Relaxed structures: Fm-3m NaCl(100) on Pbam Bi2Al4O9(001)

4 cells of NaCl(100) on 1 of Bi2Al4O9(001), with [01-1] along [100]; the film is strained by +3.2% and −2.0% in the plane and +0.0% along its normal. The learned potential PET-MAD placed the film on the substrate, for up to three pairs of terminations. DFT then relaxed up to 6 Å on each side of the interface, with the rest of the substrate held and the rest of the film rigid, and the same atoms of each slab alone.

The interface (32 Al, 16 Bi, 28 Cl, 28 Na and 72 O atoms), relaxed in r2SCAN+rVV10:
176
Lattice="7.6954 0 0 0 8.1016 0 0 0 56" pbc="T T F"
O 4.895 3.66 7.059
O 6.647 7.711 7.059
Bi 4.872 1.595 7.18
Bi 6.675 5.645 7.184
O 3.259 2.251 8.448
O 0.592 6.307 8.447
O 6.567 1.714 8.481
O 4.977 5.763 8.481
Al 7.449 0.026 8.622
Al 4.092 4.074 8.621
O 1 0.72 9.753
Al 2.677 1.298 9.842
O 2.845 4.769 9.752
Al 1.171 5.353 9.841
Al 6.632 2.748 9.948
Al 4.911 6.797 9.949
O 5.025 3.432 10.017
O 6.516 7.486 10.017
O 0.109 4.003 10.086
O 3.732 8.045 10.091
O 2.818 2.42 11.244
O 1.028 6.472 11.245
Al 0.004 0.007 11.278
Al 3.842 4.057 11.278
O 6.767 1.679 11.358
O 4.777 5.726 11.357
O 1.102 0.554 12.733
Bi 5.132 1.337 12.733
Bi 1.285 2.713 12.733
O 4.949 3.496 12.733
O 2.746 4.605 12.733
Bi 6.411 5.388 12.733
Bi 2.563 6.764 12.733
O 6.594 7.547 12.733
Al 0 0 14.21
O 6.722 1.67 14.154
O 2.874 2.381 14.154
Al 3.848 4.051 14.21
O 4.821 5.721 14.154
O 0.974 6.432 14.154
O 3.848 0 15.571
O 1.058 0.706 15.571
Al 2.703 1.313 15.571
Al 6.551 2.737 15.571
O 4.905 3.345 15.571
O 0 4.051 15.571
O 2.79 4.757 15.571
Al 1.145 5.364 15.571
Al 4.992 6.788 15.571
O 6.638 7.396 15.571
Al 0 0 16.932
Al 3.848 4.051 16.932
O 6.722 1.67 16.988
O 2.874 2.381 16.988
O 4.821 5.721 16.988
O 0.974 6.432 16.988
O 1.102 0.554 18.409
Bi 5.132 1.337 18.409
Bi 1.285 2.713 18.409
O 4.949 3.496 18.409
O 2.746 4.605 18.409
Bi 6.411 5.388 18.409
Bi 2.563 6.764 18.409
O 6.594 7.547 18.409
O 6.722 1.67 19.83
O 2.874 2.381 19.83
O 4.821 5.721 19.83
O 0.974 6.432 19.83
Al 0 0 19.887
Al 3.848 4.051 19.887
O 3.848 0 21.248
O 1.058 0.706 21.248
Al 2.703 1.313 21.248
Al 6.551 2.737 21.248
O 4.905 3.345 21.248
O 0 4.051 21.248
O 2.79 4.757 21.248
Al 1.145 5.364 21.248
Al 4.992 6.788 21.248
O 6.638 7.396 21.248
Al 0 0 22.609
Al 3.848 4.051 22.609
O 6.722 1.67 22.665
O 2.874 2.381 22.665
O 4.821 5.721 22.665
O 0.974 6.432 22.665
O 1.091 0.556 24.072
Bi 5.123 1.318 24.078
Bi 1.304 2.707 24.101
O 4.963 3.486 24.099
O 2.758 4.608 24.072
Bi 6.42 5.369 24.077
Bi 2.545 6.758 24.1
O 6.581 7.537 24.099
O 2.925 2.369 25.475
Al 3.855 4.05 25.547
O 4.879 5.681 25.55
O 0.924 6.42 25.475
Al 7.689 8.101 25.547
O 6.664 1.63 25.55
O 3.929 0.015 26.811
O 1.174 0.644 26.825
O 7.614 4.066 26.808
O 2.676 4.695 26.826
Al 2.794 1.315 26.903
Al 1.055 5.366 26.902
Al 6.505 2.732 26.958
O 4.842 3.327 27.035
Al 5.04 6.782 26.957
O 6.702 7.379 27.034
Al 0.195 0.013 28.209
Al 3.654 4.063 28.209
O 7.005 1.741 28.336
O 4.541 5.791 28.335
O 2.743 2.374 28.357
O 1.107 6.425 28.356
Bi 0.94 2.57 29.523
Bi 2.91 6.621 29.521
O 0.937 0.489 29.806
O 2.912 4.54 29.807
Na 0.036 0.254 31.993
Na 3.826 4.306 31.99
Cl 5.87 2.396 32.102
Cl 5.689 6.446 32.103
Na 3.92 0.441 32.394
Cl 1.94 2.351 32.37
Na 7.641 4.492 32.394
Cl 1.924 6.404 32.372
Cl 7.693 0.341 34.986
Na 5.8 2.383 34.987
Cl 3.869 4.391 34.985
Na 5.761 6.434 34.987
Cl 3.868 0.369 35.07
Na 1.919 2.381 35.089
Cl 7.694 4.42 35.071
Na 1.948 6.432 35.09
Na 0.009 0.355 37.817
Na 3.857 0.355 37.817
Cl 1.933 2.381 37.817
Cl 5.781 2.381 37.817
Na 0.009 4.406 37.817
Na 3.857 4.406 37.817
Cl 1.933 6.432 37.817
Cl 5.781 6.432 37.817
Cl 0.009 0.355 40.591
Cl 3.857 0.355 40.591
Na 1.933 2.381 40.591
Na 5.781 2.381 40.591
Cl 0.009 4.406 40.591
Cl 3.857 4.406 40.591
Na 1.933 6.432 40.591
Na 5.781 6.432 40.591
Na 0.009 0.355 43.366
Na 3.857 0.355 43.366
Cl 1.933 2.381 43.366
Cl 5.781 2.381 43.366
Na 0.009 4.406 43.366
Na 3.857 4.406 43.366
Cl 1.933 6.432 43.366
Cl 5.781 6.432 43.366
Cl 0.012 0.354 46.127
Cl 3.859 0.354 46.127
Cl 0.012 4.405 46.127
Cl 3.859 4.405 46.127
Na 1.945 2.385 46.158
Na 5.793 2.385 46.158
Na 1.945 6.436 46.158
Na 5.793 6.436 46.158
Na 0.013 0.353 48.86
Na 3.861 0.353 48.86
Na 0.013 4.404 48.86
Na 3.861 4.404 48.86
Cl 1.936 2.377 48.965
Cl 5.784 2.377 48.965
Cl 1.936 6.428 48.965
Cl 5.784 6.428 48.965

The strained slab of Fm-3m NaCl(100) alone (28 Cl and 28 Na atoms), relaxed in r2SCAN+rVV10:
56
Lattice="7.6954 0 0 0 8.1016 0 0 0 30.24" pbc="T T F"
Cl 1.936 2.39 6.749
Cl 1.942 6.441 6.749
Cl 5.787 2.39 6.757
Cl 5.786 6.441 6.757
Na 0.019 0.361 6.858
Na 3.861 0.374 6.86
Na 0.017 4.425 6.86
Na 3.861 4.412 6.857
Na 1.935 2.387 9.546
Na 5.788 2.388 9.547
Na 1.94 6.437 9.545
Na 5.783 6.439 9.546
Cl 0.016 0.363 9.585
Cl 3.858 0.364 9.582
Cl 0.017 4.415 9.582
Cl 3.859 4.414 9.584
Na 0.013 0.366 12.343
Na 3.861 0.366 12.343
Cl 1.937 2.391 12.343
Cl 5.785 2.391 12.343
Na 0.013 4.417 12.343
Na 3.861 4.417 12.343
Cl 1.937 6.442 12.343
Cl 5.785 6.442 12.343
Cl 0.013 0.366 15.118
Cl 3.861 0.366 15.118
Na 1.937 2.391 15.118
Na 5.785 2.391 15.118
Cl 0.013 4.417 15.118
Cl 3.861 4.417 15.118
Na 1.937 6.442 15.118
Na 5.785 6.442 15.118
Na 0.013 0.366 17.892
Na 3.861 0.366 17.892
Cl 1.937 2.391 17.892
Cl 5.785 2.391 17.892
Na 0.013 4.417 17.892
Na 3.861 4.417 17.892
Cl 1.937 6.442 17.892
Cl 5.785 6.442 17.892
Cl 0.015 0.364 20.654
Cl 3.863 0.364 20.654
Na 1.949 2.395 20.684
Na 5.796 2.395 20.684
Cl 0.015 4.415 20.654
Cl 3.863 4.415 20.654
Na 1.949 6.446 20.684
Na 5.796 6.446 20.684
Na 0.017 0.364 23.386
Na 3.865 0.364 23.386
Na 0.017 4.415 23.386
Na 3.865 4.415 23.386
Cl 1.94 2.387 23.491
Cl 5.788 2.387 23.491
Cl 1.94 6.438 23.491
Cl 5.788 6.438 23.491
